Relaxed structures from a DFT study of one K atom on free-standing monolayer 1T-PtSe2 with one Pt vacancy

They can include metastable forms and reference structures, such as a clean host or a free molecule. Learned potentials proposed many of the starting structures, and made any amorphous part.

A slab (KPt15Se32, net moment 1 μB), relaxed in r2SCAN+rVV10:
48
Lattice="14.737 0 0 -7.3685 12.7626 0 0 0 17" pbc="T T F"
Se -1.843 7.407 6.049
Se -0.002 10.591 6.049
Se 5.487 1.018 6.063
Se 9.248 1.017 6.063
Se 1.844 1.087 6.068
Se 12.897 1.086 6.072
Se -0.002 4.228 6.116
Se 3.672 4.179 6.066
Se 7.366 4.189 6.078
Se 11.062 4.179 6.065
Se 1.84 7.405 6.054
Se 5.563 7.426 6.067
Se 9.163 7.427 6.059
Se -3.745 10.586 6.053
Se 3.745 10.58 6.061
Se 7.368 12.509 7.084
Pt 5.518 3.135 7.403
Pt 9.215 3.135 7.401
Pt 3.681 6.339 7.375
Pt 7.366 6.318 7.403
Pt 11.048 6.341 7.368
Pt -0.003 6.364 7.403
Pt -1.869 9.537 7.369
Pt 1.865 9.537 7.37
Pt -3.711 12.717 7.395
Pt -0.001 12.715 7.374
Pt 3.71 12.716 7.396
Pt -1.838 3.187 7.46
Pt 1.833 3.185 7.46
Pt 5.515 9.466 7.456
Pt 9.225 9.467 7.454
Se 3.674 2.076 8.747
Se 7.367 2.068 8.718
Se 11.059 2.076 8.747
Se -1.855 5.318 8.731
Se 1.845 5.313 8.733
Se 5.511 5.269 8.718
Se 9.223 5.269 8.715
Se -3.626 8.43 8.728
Se 3.601 8.42 8.746
Se 7.369 8.45 8.723
Se -0.002 8.493 8.717
Se -1.869 11.663 8.685
Se 1.868 11.664 8.685
Se -5.388 11.513 8.804
Se 5.39 11.515 8.805
Se -0.003 2.555 9.032
K 0 0.06 10.951

A slab (KPt15Se32, net moment 1 μB), relaxed in r2SCAN+rVV10:
48
Lattice="14.737 0 0 -7.3685 12.7626 0 0 0 17" pbc="T T F"
Se 5.506 1.017 6.022
Se 9.245 1.01 6.03
Se 1.881 1.095 5.975
Se 12.872 1.097 5.999
Se 3.678 4.189 6.017
Se 7.376 4.19 6.034
Se 11.058 4.193 6.022
Se -1.847 7.41 6.008
Se 1.838 7.406 6.02
Se 5.548 7.423 6.037
Se 9.166 7.432 6.016
Se -3.74 10.594 6.003
Se -0.001 10.597 6.014
Se 3.744 10.576 6.035
Se -0.008 4.225 6.062
Se 7.404 12.483 7.01
Pt 3.674 6.337 7.344
Pt 11.042 6.349 7.329
Pt -1.87 9.538 7.328
Pt 1.86 9.534 7.338
Pt -3.711 12.722 7.337
Pt 0.002 12.716 7.346
Pt 5.521 3.14 7.353
Pt 9.209 3.142 7.36
Pt -1.832 3.183 7.403
Pt 1.84 3.176 7.389
Pt 7.365 6.325 7.357
Pt -0.005 6.361 7.358
Pt 5.527 9.465 7.403
Pt 9.225 9.495 7.401
Pt 3.722 12.712 7.351
Se 3.678 2.08 8.687
Se 7.364 2.075 8.68
Se 11.056 2.083 8.697
Se -1.859 5.315 8.684
Se 1.835 5.292 8.687
Se 5.512 5.271 8.676
Se 9.218 5.275 8.673
Se 3.56 8.398 8.742
Se -3.649 8.451 8.677
Se -0.007 8.488 8.675
Se 7.374 8.456 8.672
Se 5.474 11.541 8.711
Se -5.473 11.576 8.698
Se -1.879 11.663 8.65
Se 1.877 11.66 8.657
Se 0.014 2.449 8.921
K 13.05 0.929 11.025

A slab (KPt15Se32, net moment 1 μB), relaxed in r2SCAN+rVV10:
48
Lattice="14.737 0 0 -7.3685 12.7626 0 0 0 17" pbc="T T F"
K -0.003 2.073 5.926
Se 1.964 1.057 8.219
Se 12.768 1.058 8.219
Se 5.515 1.009 8.35
Se -0.002 4.235 8.3
Se 3.692 4.215 8.308
Se 7.366 4.218 8.328
Se 11.04 4.216 8.308
Se -1.848 7.42 8.321
Se 1.844 7.421 8.321
Se -0.002 10.612 8.331
Se 9.217 1.009 8.35
Se 5.537 7.473 8.368
Se 9.195 7.473 8.369
Se -3.723 10.585 8.354
Se 3.719 10.585 8.353
Pt 1.836 3.144 9.622
Pt 12.897 3.144 9.622
Pt 3.682 6.347 9.646
Pt 11.051 6.347 9.646
Pt -0.002 6.357 9.638
Se 7.366 12.457 9.574
Pt 5.525 3.155 9.654
Pt 9.208 3.155 9.654
Pt 7.366 6.36 9.665
Pt -1.849 9.53 9.662
Pt 1.845 9.53 9.662
Pt 5.525 9.542 9.716
Pt 9.208 9.542 9.716
Pt -3.684 12.714 9.665
Pt -0.002 12.723 9.679
Pt 3.68 12.715 9.665
Se -0.002 2.107 10.944
Se 3.664 2.104 10.974
Se 7.366 2.101 10.989
Se 11.068 2.104 10.974
Se -1.838 5.26 10.956
Se 1.834 5.26 10.956
Se 5.519 5.287 10.973
Se 9.213 5.286 10.973
Se -0.002 8.449 10.978
Se 7.367 8.502 10.978
Se -5.484 11.607 11.043
Se 5.481 11.607 11.043
Se -1.875 11.652 10.993
Se 1.871 11.652 10.993
Se -3.542 8.385 11.074
Se 3.539 8.385 11.074

A slab (KPt15Se32, net moment 1 μB), relaxed in r2SCAN+rVV10:
48
Lattice="14.737 0 0 -7.3685 12.7626 0 0 0 17" pbc="T T F"
K 7.373 10.179 6.457
Se 1.95 1.072 7.691
Se 12.794 1.071 7.69
Se 5.514 1.032 7.804
Se 9.23 1.032 7.803
Se 0.004 4.227 7.752
Se 3.694 4.222 7.775
Se 7.372 4.24 7.801
Se 11.05 4.222 7.774
Se -1.84 7.419 7.774
Se 1.847 7.419 7.774
Se 5.548 7.487 7.846
Se 9.197 7.487 7.847
Se -3.734 10.605 7.811
Se 0.004 10.626 7.77
Se 3.74 10.606 7.81
Se 7.372 12.54 9.041
Pt 1.838 3.152 9.085
Pt 5.529 3.169 9.121
Pt 9.215 3.169 9.12
Pt 12.906 3.152 9.084
Pt 0.004 6.352 9.095
Pt 3.679 6.353 9.111
Pt 7.372 6.374 9.149
Pt 11.066 6.353 9.11
Pt -1.842 9.539 9.102
Pt 1.85 9.539 9.102
Pt -3.686 12.736 9.126
Pt 0.004 12.736 9.123
Pt 3.693 12.736 9.125
Pt 5.535 9.564 9.199
Pt 9.209 9.564 9.201
Se 0.004 2.102 10.395
Se 3.678 2.108 10.439
Se 7.372 2.104 10.448
Se 11.067 2.108 10.438
Se -1.832 5.268 10.409
Se 1.839 5.268 10.409
Se 5.523 5.299 10.446
Se 9.221 5.298 10.446
Se 0.004 8.478 10.419
Se -1.858 11.66 10.442
Se 1.865 11.661 10.441
Se -3.51 8.393 10.543
Se 3.519 8.394 10.543
Se 7.372 8.522 10.471
Se -5.464 11.625 10.521
Se 5.47 11.625 10.521

A slab (KPt15Se32, net moment 1 μB), relaxed in r2SCAN+rVV10:
48
Lattice="14.737 0 0 -7.3685 12.7626 0 0 0 17" pbc="T T F"
K 7.365 10.077 6.5
Se -0.002 0.561 7.286
Se 2.447 1.156 7.354
Se 12.286 1.156 7.354
Se -0.002 4.204 7.514
Se 3.79 4.281 7.69
Se 10.943 4.281 7.69
Se -1.863 7.386 7.71
Se 1.859 7.386 7.71
Se 5.62 1.036 7.753
Se 9.112 1.036 7.753
Se 7.367 4.273 7.786
Se 5.552 7.474 7.845
Se 9.181 7.475 7.845
Se -3.711 10.567 7.789
Se -0.002 10.587 7.777
Se 3.706 10.567 7.789
Pt 1.908 3.096 8.799
Pt 12.825 3.096 8.799
Pt -0.002 6.28 8.971
Pt 5.547 3.171 9.081
Pt 9.186 3.17 9.081
Pt 3.677 6.332 9.086
Pt 11.056 6.332 9.086
Pt -1.848 9.489 9.079
Pt 1.843 9.489 9.079
Pt -3.605 12.714 9.053
Pt -0.002 12.696 9.142
Pt 3.601 12.714 9.052
Pt 7.366 6.385 9.163
Pt -5.482 9.547 9.244
Pt 5.478 9.547 9.244
Se -0.002 1.616 9.505
Se 3.659 2.099 10.312
Se 11.074 2.099 10.312
Se -1.79 5.135 10.269
Se 1.786 5.136 10.269
Se 7.366 2.085 10.434
Se 5.514 5.287 10.442
Se 9.219 5.287 10.442
Se -0.002 8.383 10.375
Se -5.384 11.646 10.42
Se 5.38 11.646 10.42
Se -3.579 8.403 10.477
Se 3.575 8.403 10.478
Se 7.366 8.537 10.5
Se -1.834 11.586 10.466
Se 1.83 11.586 10.466

A slab (KPt15Se32, net moment 1 μB), relaxed in r2SCAN+rVV10:
48
Lattice="14.737 0 0 -7.3685 12.7626 0 0 0 17" pbc="T T F"
Se 3.593 10.545 6.194
Se 12.876 1.05 6.282
Se 5.496 7.286 6.339
Se 2.035 1.128 6.446
Se 9.068 1.059 6.353
Se 1.798 7.346 6.4
Se -0.076 10.579 6.413
Se 5.433 0.982 6.503
Se 0.007 4.148 6.5
Se 3.621 4.159 6.492
Se 7.357 4.214 6.457
Se 11.044 4.188 6.461
Se -1.879 7.375 6.457
Se 9.195 7.449 6.516
Se -3.774 10.598 6.54
Pt 5.459 9.541 7.508
Pt 3.635 12.707 7.498
Pt 3.663 6.32 7.744
Pt 1.813 9.502 7.654
Pt 5.5 3.135 7.777
Pt 9.176 3.13 7.763
Pt 12.887 3.058 7.775
Pt -0.021 6.309 7.772
Pt 7.329 6.34 7.767
Pt 11.034 6.319 7.805
Pt -1.883 9.508 7.788
Pt -0.041 12.707 7.754
Pt 1.843 3.143 7.892
Pt 9.13 9.53 7.861
Pt -3.698 12.711 7.904
Se 5.913 11.848 8.033
Se 11.028 1.954 9.006
Se 3.651 8.495 8.994
Se 7.205 8.55 8.977
Se 1.903 11.617 8.969
Se 7.349 2.066 9.085
Se -1.849 5.208 9.109
Se 5.499 5.276 9.081
Se 9.18 5.265 9.121
Se 0.002 8.447 9.073
Se 3.699 2.094 9.192
Se 1.829 5.335 9.154
Se -3.596 8.39 9.2
Se -1.809 11.603 9.164
Se 0.009 2.389 9.365
Se -5.275 11.487 9.353
Se 0.637 0.329 10.407
K 4.671 11.234 10.806

A slab (KPt15Se32, net moment 1 μB), relaxed in r2SCAN+rVV10:
48
Lattice="14.737 0 0 -7.3685 12.7626 0 0 0 17" pbc="T T F"
K 7.383 11.459 6.533
Se -3.369 10.943 6.656
Se 2.113 1.294 6.799
Se 9.065 6.954 6.771
Se -1.83 7.372 6.928
Se 12.684 1.104 7.021
Pt -4.889 9.165 7.014
Se 0.083 10.646 7.03
Se 9.263 0.976 7.143
Se 5.557 1.074 7.091
Se 11.088 4.096 7.076
Se -0.02 4.2 7.075
Se 3.677 4.24 7.136
Se 7.342 4.15 7.106
Se 1.845 7.406 7.085
Se 5.501 7.463 7.193
Se 3.754 10.571 7.197
Pt -1.838 9.574 8.198
Pt 3.669 0.036 8.289
Pt 11.023 6.282 8.252
Pt 9.217 3.118 8.426
Pt 12.895 3.126 8.449
Pt 1.835 3.178 8.409
Pt -0.029 6.35 8.366
Pt 7.336 6.293 8.416
Pt 1.821 9.528 8.424
Pt 0.003 12.732 8.416
Pt 5.507 3.153 8.465
Pt 3.657 6.357 8.471
Pt 3.697 12.7 8.512
Pt 5.506 9.472 8.633
Se -3.945 8.619 9.126
Se -5.598 11.499 9.279
Se -0.112 8.488 9.648
Se -1.917 11.626 9.642
Se -1.883 5.335 9.695
Se 9.23 5.275 9.685
Se 7.34 8.394 9.74
Se 3.63 2.066 9.75
Se 7.362 2.081 9.765
Se 11.053 2.084 9.797
Se 1.777 5.305 9.776
Se 5.497 5.294 9.81
Se 1.81 11.617 9.806
Se 0.028 2.386 9.909
Se 3.485 8.412 9.895
Se 5.308 11.492 9.98
Se 0.203 0.007 10.467

A slab (KPt15Se32, net moment 1 μB), relaxed in r2SCAN+rVV10:
48
Lattice="14.737 0 0 -7.3685 12.7626 0 0 0 17" pbc="T T F"
K 7.408 11.555 6.368
Se 2.136 1.167 6.764
Se 12.66 1.16 6.87
Se 5.54 1.01 6.969
Se 9.238 0.997 7.001
Se -0.014 4.19 6.98
Se 3.698 4.227 6.992
Se 7.354 4.205 6.989
Se 11.064 4.198 6.997
Se -1.842 7.38 6.955
Se 1.863 7.382 6.981
Se 9.177 7.403 6.998
Se -3.738 10.56 6.956
Se 0.021 10.59 6.962
Se 3.771 10.584 7.02
Se 5.535 7.428 7.062
Pt 1.852 3.115 8.279
Pt 5.524 3.131 8.31
Pt 9.208 3.139 8.304
Pt 12.878 3.158 8.346
Pt 0.001 6.329 8.296
Pt 3.682 6.329 8.348
Pt 7.366 6.318 8.345
Pt 11.047 6.338 8.303
Pt -1.845 9.514 8.267
Pt 1.87 9.518 8.294
Pt -3.686 12.696 8.281
Pt 0.005 12.708 8.305
Pt 3.677 12.725 8.349
Pt 5.599 9.508 8.404
Pt 9.231 9.469 8.392
Se 3.679 2.049 9.614
Se 7.367 2.067 9.628
Se 1.816 5.24 9.644
Se 9.219 5.261 9.638
Se 0.005 8.464 9.603
Se -1.851 11.616 9.625
Se 11.037 2.086 9.663
Se 5.521 5.249 9.669
Se -1.841 5.306 9.651
Se -3.572 8.428 9.674
Se 3.578 8.42 9.724
Se 7.403 8.448 9.675
Se -5.275 11.476 9.72
Se 1.834 11.618 9.664
Se 0.002 2.389 9.784
Se 5.284 11.512 9.806
Se 14.362 0.194 10.632

A slab (KPt15Se32, net moment 1 μB), relaxed in r2SCAN+rVV10:
48
Lattice="14.737 0 0 -7.3685 12.7626 0 0 0 17" pbc="T T F"
Se 1.925 1.077 5.939
Se 12.808 1.076 5.939
Se 5.504 1.018 6.031
Se 9.229 1.018 6.031
Se -0.002 4.219 6.019
Se 3.683 4.212 6.014
Se 7.366 4.227 6.028
Se 11.049 4.212 6.014
Se -1.845 7.411 6.029
Se 1.84 7.411 6.029
Se -3.721 10.584 6.042
Se -0.002 10.601 6.022
Se 3.717 10.584 6.042
Se 5.529 7.458 6.056
Se 9.204 7.457 6.056
Se 7.366 12.529 7.12
Pt 1.833 3.15 7.345
Pt 12.9 3.149 7.345
Pt 5.524 3.154 7.347
Pt 9.208 3.154 7.347
Pt -0.002 6.344 7.35
Pt -3.687 12.73 7.349
Pt 3.682 12.73 7.349
Pt 3.677 6.341 7.354
Pt 7.366 6.343 7.357
Pt 11.055 6.341 7.353
Pt -1.847 9.53 7.359
Pt 1.842 9.53 7.359
Pt 5.506 9.53 7.399
Pt 9.227 9.53 7.398
Pt -0.002 12.724 7.352
Se 7.366 8.487 8.646
Se 3.679 2.098 8.679
Se 7.366 2.091 8.678
Se 11.054 2.098 8.679
Se -0.002 2.157 8.699
Se -1.838 5.265 8.672
Se 1.833 5.265 8.672
Se 5.519 5.278 8.674
Se 9.213 5.279 8.674
Se -0.002 8.464 8.685
Se -5.472 11.609 8.707
Se 5.467 11.609 8.708
Se -1.864 11.663 8.674
Se 1.859 11.663 8.674
Se -3.543 8.39 8.776
Se 3.539 8.39 8.776
K 7.365 10.534 11.061

A slab (KPt15Se32, net moment 1 μB), relaxed in r2SCAN+rVV10:
48
Lattice="14.737 0 0 -7.3685 12.7626 0 0 0 17" pbc="T T F"
K 7.437 10.261 6.452
Se 1.892 1.088 7.735
Se 12.81 1.101 7.714
Se 5.494 1.015 7.797
Se 9.225 1.021 7.794
Se -0.003 4.233 7.78
Se 3.691 4.205 7.772
Se 7.365 4.207 7.805
Se 11.038 4.211 7.779
Se -1.851 7.403 7.778
Se 1.844 7.408 7.76
Se 5.569 7.448 7.822
Se 9.183 7.437 7.844
Se -3.771 10.58 7.81
Se -0.006 10.607 7.763
Se 3.756 10.594 7.787
Se 7.348 12.552 8.965
Pt 5.516 3.142 9.123
Pt 9.211 3.145 9.126
Pt 1.832 3.176 9.119
Pt 12.897 3.168 9.112
Pt 3.679 6.342 9.099
Pt 11.064 6.339 9.126
Pt 0.001 6.356 9.105
Pt -1.864 9.535 9.092
Pt 1.863 9.536 9.08
Pt -3.72 12.72 9.121
Pt -0.008 12.719 9.112
Pt 3.701 12.726 9.111
Pt 7.367 6.331 9.156
Pt 5.523 9.507 9.216
Pt 9.191 9.493 9.218
Se 3.664 2.085 10.446
Se 7.362 2.076 10.447
Se 11.063 2.085 10.443
Se -1.826 5.272 10.435
Se 1.845 5.291 10.421
Se 5.508 5.271 10.447
Se 0.003 8.493 10.414
Se -1.88 11.655 10.425
Se 1.868 11.654 10.42
Se -0.002 2.311 10.548
Se 9.22 5.27 10.459
Se -3.538 8.402 10.529
Se 3.585 8.426 10.479
Se 7.36 8.463 10.492
Se -5.49 11.589 10.508
Se 5.462 11.588 10.504

A slab (KPt15Se32, net moment 1 μB), relaxed in r2SCAN+rVV10:
48
Lattice="14.737 0 0 -7.3685 12.7626 0 0 0 17" pbc="T T F"
K 7.315 11.558 6.376
Se 12.589 1.167 6.764
Se 2.068 1.159 6.866
Se 5.488 0.995 6.997
Se 9.187 1.008 6.966
Se 0.002 4.189 6.978
Se 3.662 4.197 6.993
Se 7.373 4.203 6.986
Se 11.029 4.226 6.99
Se -1.874 7.381 6.979
Se 1.831 7.38 6.953
Se 5.549 7.399 6.993
Se -3.781 10.583 7.018
Se -0.033 10.588 6.961
Se 3.726 10.558 6.954
Se 9.192 7.426 7.058
Pt 5.519 3.137 8.3
Pt 9.202 3.129 8.308
Pt 12.875 3.114 8.278
Pt 1.849 3.158 8.342
Pt -0.012 6.328 8.294
Pt 3.679 6.337 8.3
Pt 7.36 6.316 8.341
Pt 11.044 6.328 8.346
Pt -1.881 9.516 8.293
Pt 1.834 9.512 8.266
Pt -3.689 12.724 8.346
Pt -0.016 12.707 8.303
Pt 3.675 12.694 8.28
Pt 5.493 9.466 8.388
Pt 9.129 9.506 8.4
Se 11.047 2.047 9.613
Se 7.359 2.066 9.624
Se -1.826 5.239 9.642
Se 1.83 5.305 9.649
Se 5.508 5.259 9.634
Se -0.016 8.462 9.602
Se 1.84 11.615 9.623
Se 3.689 2.085 9.659
Se 9.205 5.247 9.666
Se -3.59 8.418 9.723
Se 3.561 8.426 9.673
Se 7.323 8.447 9.671
Se 5.265 11.471 9.717
Se -1.846 11.617 9.662
Se -0.01 2.39 9.782
Se -5.296 11.511 9.802
Se 0.359 0.193 10.624

A slab (KPt15Se32, net moment 1 μB), relaxed in r2SCAN+rVV10:
48
Lattice="14.737 0 0 -7.3685 12.7626 0 0 0 17" pbc="T T F"
K 7.36 9.777 6.424
Se -0.001 0.263 6.966
Se 2.115 1.173 7.631
Se 12.619 1.173 7.631
Se 5.514 1.04 7.824
Se 9.218 1.04 7.824
Se -0.002 4.233 7.767
Se 3.725 4.243 7.812
Se 11.008 4.243 7.812
Se -1.854 7.405 7.835
Se 1.849 7.405 7.835
Se -0.002 10.596 7.826
Se 7.366 4.22 7.882
Se 5.557 7.422 7.908
Se 9.175 7.422 7.907
Se -3.771 10.575 7.864
Se 3.767 10.574 7.865
Pt 1.833 3.15 9.084
Pt 12.899 3.15 9.084
Pt -0.002 6.337 9.146
Pt 5.518 3.15 9.184
Pt 9.215 3.15 9.184
Pt 3.671 6.343 9.19
Pt 7.366 6.338 9.244
Pt 11.061 6.344 9.19
Pt -1.868 9.532 9.153
Pt 1.863 9.532 9.153
Pt -3.733 12.712 9.158
Pt -0.002 12.717 9.158
Pt 3.729 12.712 9.158
Pt 5.514 9.511 9.309
Pt 9.219 9.509 9.308
Se 3.643 2.084 10.47
Se 7.366 2.071 10.496
Se 11.089 2.084 10.47
Se -0.002 2.242 10.49
Se -1.818 5.226 10.458
Se 1.813 5.226 10.458
Se 5.507 5.269 10.533
Se 9.226 5.269 10.532
Se -0.002 8.472 10.473
Se 5.447 11.587 10.544
Se -1.867 11.664 10.469
Se 1.863 11.664 10.468
Se -3.597 8.431 10.557
Se 3.59 8.429 10.559
Se 7.367 8.482 10.576
Se -5.442 11.582 10.551
